Relaxed structures from a DFT study of BuNH2 adsorbed on bare Co(0001)

They can include metastable forms and reference structures, such as a clean host or a free molecule. Learned potentials proposed many of the starting structures, and made any amorphous part.

A slab (C4Co64H11N, net moment 115.3 μB), relaxed in r2SCAN+rVV10 with the first 32 atoms held:
80
Lattice="9.8533 0 0 -4.9267 8.5332 0 0 0 27" pbc="T T F"
Co 0 1.422 5
Co 2.463 1.422 5
Co 4.927 1.422 5
Co 7.39 1.422 5
Co -1.232 3.555 5
Co 1.232 3.555 5
Co 3.695 3.555 5
Co 6.158 3.555 5
Co -2.463 5.689 5
Co 0 5.689 5
Co 2.463 5.689 5
Co 4.927 5.689 5
Co -3.695 7.822 5
Co -1.232 7.822 5
Co 1.232 7.822 5
Co 3.695 7.822 5
Co 1.232 0.711 7.001
Co 3.695 0.711 7.001
Co 6.158 0.711 7.001
Co 8.622 0.711 7.001
Co 0 2.844 7.001
Co 2.463 2.844 7.001
Co 4.927 2.844 7.001
Co 7.39 2.844 7.001
Co -1.232 4.978 7.001
Co 1.232 4.978 7.001
Co 3.695 4.978 7.001
Co 6.158 4.978 7.001
Co -2.463 7.111 7.001
Co 0 7.111 7.001
Co 2.463 7.111 7.001
Co 4.927 7.111 7.001
Co 7.35 1.449 9.049
Co 3.649 7.841 9.047
Co -0.016 1.432 9.088
Co 2.406 1.434 9.098
Co 4.883 1.447 9.055
Co -1.274 3.577 9.052
Co 1.193 3.585 9.051
Co 3.655 3.577 9.052
Co 6.118 3.579 9.068
Co -2.507 5.711 9.052
Co -0.042 5.712 9.062
Co 2.422 5.713 9.064
Co 4.888 5.711 9.051
Co -1.269 7.846 9.058
Co 1.191 7.845 9.062
Co -3.735 7.867 9.091
Co 3.673 0.729 10.985
Co 6.128 0.73 10.98
Co 8.568 0.731 10.958
Co -0.044 2.877 10.963
Co 2.432 2.881 10.975
Co 4.894 2.868 10.984
Co 7.36 2.863 10.992
Co -1.266 4.996 10.99
Co 1.198 4.997 10.993
Co 3.66 4.999 10.986
Co 6.124 5.001 10.992
Co -2.495 7.114 10.969
Co -0.031 7.125 10.985
Co 2.43 7.131 10.992
Co 4.882 7.114 10.967
Co 1.194 0.728 11.2
H 3.83 0.699 13.21
N 1.009 0.729 13.291
H 0.111 0.271 13.425
H 0.867 1.698 13.568
H 2.698 2.833 13.704
H 5.202 2.799 13.712
H -2.789 7.599 13.857
C 2.007 0.099 14.192
C 3.334 0.829 14.19
C 3.247 2.315 14.506
C 4.623 2.952 14.63
H 4.554 4.029 14.794
H 3.994 0.33 14.908
H 1.605 0.076 15.213
H 2.673 2.467 15.429
H 5.189 2.511 15.454

A slab (C4Co64H11N, net moment 115.3 μB), relaxed in r2SCAN+rVV10 with the first 32 atoms held:
80
Lattice="9.8533 0 0 -4.9267 8.5332 0 0 0 27" pbc="T T F"
Co 0 1.422 5
Co 2.463 1.422 5
Co 4.927 1.422 5
Co 7.39 1.422 5
Co -1.232 3.555 5
Co 1.232 3.555 5
Co 3.695 3.555 5
Co 6.158 3.555 5
Co -2.463 5.689 5
Co 0 5.689 5
Co 2.463 5.689 5
Co 4.927 5.689 5
Co -3.695 7.822 5
Co -1.232 7.822 5
Co 1.232 7.822 5
Co 3.695 7.822 5
Co 1.232 0.711 7.001
Co 3.695 0.711 7.001
Co 6.158 0.711 7.001
Co 8.622 0.711 7.001
Co 0 2.844 7.001
Co 2.463 2.844 7.001
Co 4.927 2.844 7.001
Co 7.39 2.844 7.001
Co -1.232 4.978 7.001
Co 1.232 4.978 7.001
Co 3.695 4.978 7.001
Co 6.158 4.978 7.001
Co -2.463 7.111 7.001
Co 0 7.111 7.001
Co 2.463 7.111 7.001
Co 4.927 7.111 7.001
Co 3.648 7.842 9.048
Co -0.018 1.434 9.087
Co 2.404 1.434 9.097
Co 4.883 1.447 9.055
Co 7.349 1.449 9.05
Co -1.274 3.577 9.054
Co 1.191 3.585 9.051
Co 3.655 3.578 9.051
Co 6.118 3.579 9.069
Co -2.507 5.711 9.051
Co -0.042 5.712 9.062
Co 2.422 5.713 9.065
Co 4.888 5.711 9.051
Co -1.269 7.846 9.057
Co 1.191 7.845 9.062
Co -3.737 7.869 9.093
Co 3.674 0.733 10.981
Co 6.129 0.731 10.982
Co 8.572 0.73 10.962
Co -0.042 2.875 10.969
Co 2.432 2.881 10.97
Co 4.893 2.868 10.985
Co 7.36 2.863 10.994
Co -1.266 4.994 10.988
Co 1.198 4.997 10.993
Co 3.661 4.997 10.989
Co 6.123 4.998 10.992
Co -2.494 7.112 10.966
Co -0.031 7.124 10.984
Co 2.43 7.13 10.991
Co 4.88 7.115 10.966
Co 1.195 0.73 11.199
H 3.719 0.916 13.178
N 1.118 0.669 13.303
H 0.171 0.342 13.479
H -2.754 7.411 13.536
H 1.151 1.628 13.642
H 6.175 0.708 13.804
H -0.313 7.274 13.888
C -2.842 8.369 14.063
C 3.437 0.505 14.166
C -0.392 8.088 14.621
C 5.881 0.251 14.755
H 3.378 1.376 14.832
H 1.739 8.081 15.038
H -3.232 8.157 15.065
H 5.844 1.045 15.505
H -0.674 7.622 15.572

A slab (C4Co64H11N, net moment 115.3 μB), relaxed in r2SCAN+rVV10 with the first 32 atoms held:
80
Lattice="9.8533 0 0 -4.9267 8.5332 0 0 0 27" pbc="T T F"
Co 0 1.422 5
Co 2.463 1.422 5
Co 4.927 1.422 5
Co 7.39 1.422 5
Co -1.232 3.555 5
Co 1.232 3.555 5
Co 3.695 3.555 5
Co 6.158 3.555 5
Co -2.463 5.689 5
Co 0 5.689 5
Co 2.463 5.689 5
Co 4.927 5.689 5
Co -3.695 7.822 5
Co -1.232 7.822 5
Co 1.232 7.822 5
Co 3.695 7.822 5
Co 1.232 0.711 7.001
Co 3.695 0.711 7.001
Co 6.158 0.711 7.001
Co 8.622 0.711 7.001
Co 0 2.844 7.001
Co 2.463 2.844 7.001
Co 4.927 2.844 7.001
Co 7.39 2.844 7.001
Co -1.232 4.978 7.001
Co 1.232 4.978 7.001
Co 3.695 4.978 7.001
Co 6.158 4.978 7.001
Co -2.463 7.111 7.001
Co 0 7.111 7.001
Co 2.463 7.111 7.001
Co 4.927 7.111 7.001
Co -2.51 5.711 9.049
Co 3.647 7.842 9.049
Co -0.02 1.435 9.098
Co 2.402 1.434 9.091
Co 4.883 1.449 9.054
Co 7.349 1.447 9.052
Co -1.273 3.576 9.054
Co 1.189 3.584 9.053
Co 3.656 3.577 9.052
Co 6.116 3.579 9.07
Co -0.043 5.714 9.061
Co 2.422 5.712 9.061
Co 4.888 5.711 9.052
Co -1.269 7.844 9.05
Co 1.188 7.846 9.063
Co -3.737 7.871 9.09
Co 3.673 0.729 10.971
Co 6.122 0.73 10.988
Co 8.569 0.723 10.967
Co -0.037 2.879 10.979
Co 2.439 2.875 10.968
Co 4.888 2.862 10.995
Co 7.351 2.864 10.985
Co -1.27 5.002 10.981
Co 1.201 5.004 10.983
Co 3.661 4.997 10.989
Co 6.122 5.002 10.994
Co -2.49 7.118 10.963
Co -0.035 7.132 10.991
Co 2.427 7.129 10.99
Co 4.883 7.113 10.964
Co 1.196 0.728 11.207
H 0.122 3.017 13.175
N 1.169 0.628 13.311
H 8.943 0.676 13.533
H -3.581 8.176 13.488
H 1.989 1.125 13.652
H -1.247 5.067 13.791
H 7.636 2.749 13.879
C -0.033 1.066 14.064
C -0.105 2.574 14.164
C -1.469 3.076 14.613
C -1.51 4.591 14.743
H 0.683 2.946 14.83
H -2.506 4.94 15.02
H -0.033 0.624 15.067
H -0.8 4.945 15.495
H 8.11 2.606 15.565

A slab (C4Co64H11N, net moment 115.3 μB), relaxed in r2SCAN+rVV10 with the first 32 atoms held:
80
Lattice="9.8533 0 0 -4.9267 8.5332 0 0 0 27" pbc="T T F"
Co 0 1.422 5
Co 2.463 1.422 5
Co 4.927 1.422 5
Co 7.39 1.422 5
Co -1.232 3.555 5
Co 1.232 3.555 5
Co 3.695 3.555 5
Co 6.158 3.555 5
Co -2.463 5.689 5
Co 0 5.689 5
Co 2.463 5.689 5
Co 4.927 5.689 5
Co -3.695 7.822 5
Co -1.232 7.822 5
Co 1.232 7.822 5
Co 3.695 7.822 5
Co 1.232 0.711 7.001
Co 3.695 0.711 7.001
Co 6.158 0.711 7.001
Co 8.622 0.711 7.001
Co 0 2.844 7.001
Co 2.463 2.844 7.001
Co 4.927 2.844 7.001
Co 7.39 2.844 7.001
Co -1.232 4.978 7.001
Co 1.232 4.978 7.001
Co 3.695 4.978 7.001
Co 6.158 4.978 7.001
Co -2.463 7.111 7.001
Co 0 7.111 7.001
Co 2.463 7.111 7.001
Co 4.927 7.111 7.001
Co -0.047 1.444 9.049
Co 2.425 5.719 9.05
Co 4.891 1.444 9.051
Co 7.348 1.447 9.065
Co 2.423 1.472 9.094
Co -1.271 3.581 9.055
Co 1.212 3.567 9.093
Co 3.635 3.568 9.093
Co 6.117 3.583 9.054
Co -2.503 5.712 9.073
Co -0.042 5.71 9.05
Co 4.889 5.71 9.053
Co -3.731 7.844 9.05
Co -1.277 7.845 9.051
Co 1.19 7.848 9.061
Co 3.656 7.848 9.061
Co 1.187 0.714 10.963
Co 3.671 0.716 10.966
Co 6.124 0.733 10.991
Co 8.589 0.733 10.991
Co -0.047 2.863 10.972
Co 4.908 2.863 10.97
Co 7.357 2.865 10.99
Co -1.263 4.998 10.992
Co 1.197 5.011 10.964
Co 3.671 5.007 10.97
Co 6.123 4.996 10.995
Co -2.497 7.135 10.997
Co -0.036 7.132 10.982
Co 2.432 7.138 10.979
Co 4.896 7.132 10.987
Co 2.429 2.859 11.217
H 2.189 5.303 13.2
N 2.422 2.7 13.321
H 2.236 1.712 13.473
H 3.38 2.852 13.633
H 0.507 3.456 13.686
H 1.686 7.696 13.897
C 1.497 3.516 14.15
C 1.959 4.955 14.224
H 0.016 5.854 14.222
H 2.904 5.016 14.777
C 0.927 5.894 14.831
C 1.436 7.327 14.898
H 1.423 3.09 15.158
H 0.686 8 15.318
H 2.337 7.399 15.512
H 0.649 5.545 15.833

The free adsorbate (C4H11N), relaxed in r2SCAN+rVV10:
16
C4H11N
C 1.7 1.475 0.34
C 0.322 0.828 0.316
C 0.379 -0.652 -0.043
C -0.979 -1.337 -0.02
N -1.873 -0.769 -1.031
H 2.348 0.985 1.07
H 2.184 1.396 -0.635
H 1.645 2.533 0.601
H -0.158 0.943 1.295
H -0.309 1.356 -0.406
H 1.042 -1.165 0.661
H 0.815 -0.767 -1.041
H -0.851 -2.396 -0.254
H -1.387 -1.284 1.003
H -2.726 -1.312 -1.087
H -2.151 0.168 -0.767

A slab (C4Co64H11N, net moment 103.6 μB), relaxed in rev-vdW-DF2 with the first 32 atoms held:
80
Lattice="9.8918 0 0 -4.9459 8.5665 0 0 0 27.1053" pbc="T T F"
Co 0 1.428 5.019
Co 2.473 1.428 5.019
Co 4.946 1.428 5.019
Co 7.419 1.428 5.019
Co -1.237 3.569 5.019
Co 1.237 3.569 5.019
Co 3.709 3.569 5.019
Co 6.182 3.569 5.019
Co -2.473 5.711 5.019
Co 0 5.711 5.019
Co 2.473 5.711 5.019
Co 4.946 5.711 5.019
Co -3.709 7.853 5.019
Co -1.237 7.853 5.019
Co 1.237 7.853 5.019
Co 3.709 7.853 5.019
Co 1.237 0.714 7.028
Co 3.709 0.714 7.028
Co 6.182 0.714 7.028
Co 8.656 0.714 7.028
Co 0 2.855 7.028
Co 2.473 2.855 7.028
Co 4.946 2.855 7.028
Co 7.419 2.855 7.028
Co -1.237 4.997 7.028
Co 1.237 4.997 7.028
Co 3.709 4.997 7.028
Co 6.182 4.997 7.028
Co -2.473 7.139 7.028
Co 0 7.139 7.028
Co 2.473 7.139 7.028
Co 4.946 7.139 7.028
Co 0.03 1.411 9.09
Co 2.466 1.411 9.092
Co 4.954 1.424 9.063
Co 7.429 1.427 9.062
Co -1.229 3.561 9.065
Co 1.247 3.566 9.062
Co 3.719 3.563 9.063
Co 6.192 3.564 9.069
Co -2.466 5.704 9.064
Co 0.009 5.705 9.069
Co 2.481 5.706 9.069
Co 4.957 5.704 9.063
Co -1.225 7.847 9.064
Co 1.246 7.846 9.067
Co 3.716 7.845 9.058
Co -3.699 7.869 9.088
Co 3.732 0.708 11.005
Co 6.193 0.71 11.008
Co 8.638 0.711 10.988
Co -0.006 2.869 10.994
Co 2.481 2.87 10.997
Co 4.956 2.856 11.005
Co 7.426 2.852 11.018
Co -1.231 4.992 11.017
Co 1.242 4.995 11.018
Co 3.715 4.994 11.015
Co 6.188 4.994 11.015
Co -2.461 7.115 10.996
Co 0.011 7.129 11.012
Co 2.479 7.134 11.017
Co 4.94 7.119 10.991
Co 1.246 0.708 11.176
H 3.88 0.703 13.222
N 1.059 0.711 13.259
H 0.144 0.261 13.385
H 0.924 1.693 13.529
H 2.749 2.832 13.796
H 5.259 2.811 13.819
H -2.764 7.598 13.831
C 2.044 0.069 14.176
C 3.375 0.798 14.213
C 3.293 2.276 14.586
C 4.674 2.906 14.75
H 4.034 0.264 14.919
H 4.603 3.979 14.983
H 1.614 0.035 15.194
H 2.707 2.395 15.517
H 5.243 2.413 15.554

A slab (C4Co64H11N, net moment 105.7 μB), relaxed in vdW-DF2 with the first 32 atoms held:
80
Lattice="10.2031 0 0 -5.1016 8.8362 0 0 0 27.9585" pbc="T T F"
Co 0 1.472 5.178
Co 2.55 1.472 5.178
Co 5.102 1.472 5.178
Co 7.652 1.472 5.178
Co -1.276 3.681 5.178
Co 1.276 3.681 5.178
Co 3.826 3.681 5.178
Co 6.377 3.681 5.178
Co -2.55 5.891 5.178
Co 0 5.891 5.178
Co 2.55 5.891 5.178
Co 5.102 5.891 5.178
Co -3.826 8.1 5.178
Co -1.276 8.1 5.178
Co 1.276 8.1 5.178
Co 3.826 8.1 5.178
Co 1.276 0.736 7.249
Co 3.826 0.736 7.249
Co 6.377 0.736 7.249
Co 8.928 0.736 7.249
Co 0 2.945 7.249
Co 2.55 2.945 7.249
Co 5.102 2.945 7.249
Co 7.652 2.945 7.249
Co -1.276 5.155 7.249
Co 1.276 5.155 7.249
Co 3.826 5.155 7.249
Co 6.377 5.155 7.249
Co -2.55 7.363 7.249
Co 0 7.363 7.249
Co 2.55 7.363 7.249
Co 5.102 7.363 7.249
Co 5.113 1.468 9.348
Co 7.665 1.471 9.348
Co 1.288 3.678 9.348
Co 3.839 3.674 9.349
Co 5.116 5.883 9.35
Co 3.836 8.091 9.346
Co 0.037 1.452 9.389
Co 2.542 1.452 9.386
Co -1.267 3.672 9.351
Co 6.39 3.676 9.361
Co -2.541 5.882 9.351
Co 0.012 5.883 9.358
Co 2.562 5.884 9.358
Co -3.813 8.119 9.386
Co -1.261 8.092 9.351
Co 1.288 8.092 9.356
Co 3.855 0.729 11.34
Co 8.908 0.732 11.332
Co -0.006 2.962 11.337
Co 2.564 2.962 11.337
Co -2.533 7.337 11.341
Co 5.097 7.34 11.336
Co 6.388 0.732 11.354
Co 5.112 2.944 11.351
Co 7.662 2.94 11.363
Co -1.268 5.149 11.362
Co 3.835 5.149 11.36
Co 1.284 5.151 11.362
Co 6.385 5.15 11.361
Co 0.013 7.354 11.358
Co 2.559 7.358 11.362
Co 1.291 0.73 11.566
N 1.076 0.755 13.764
H 3.898 0.786 13.837
H 0.169 0.302 13.875
H 0.925 1.732 14.02
H -2.907 7.929 14.412
H 2.742 2.91 14.464
H 5.256 2.936 14.452
C 2.046 0.125 14.738
C 3.389 0.861 14.808
C 3.299 2.344 15.221
C 4.689 2.991 15.385
H 4.022 0.32 15.521
H 1.586 0.104 15.733
H 4.603 4.045 15.66
H 2.737 2.43 16.16
H 5.268 2.482 16.161

The free adsorbate (C4H11N), relaxed in rev-vdW-DF2:
16
C4H11N
C 2.344 -0.073 0.213
C 0.94 -0.666 0.311
C -0.154 0.309 -0.122
C -1.564 -0.279 -0.026
N -2.665 0.601 -0.426
H 2.573 0.229 -0.82
H 2.44 0.821 0.847
H 3.112 -0.793 0.53
H 0.878 -1.577 -0.309
H 0.746 -0.99 1.349
H 0.032 0.634 -1.162
H -0.102 1.222 0.5
H -1.621 -1.19 -0.647
H -1.754 -0.605 1.011
H -2.665 1.45 0.145
H -2.541 0.907 -1.394

The free adsorbate (C4H11N), relaxed in vdW-DF2:
16
C4H11N
C 2.365 -0.074 0.215
C 0.949 -0.672 0.314
C -0.153 0.313 -0.123
C -1.574 -0.284 -0.025
N -2.689 0.607 -0.43
H 2.591 0.226 -0.812
H 2.459 0.813 0.848
H 3.125 -0.792 0.529
H 0.89 -1.575 -0.304
H 0.758 -0.991 1.345
H 0.03 0.632 -1.157
H -0.102 1.217 0.497
H -1.633 -1.184 -0.645
H -1.766 -0.6 1.005
H -2.687 1.452 0.138
H -2.564 0.91 -1.394
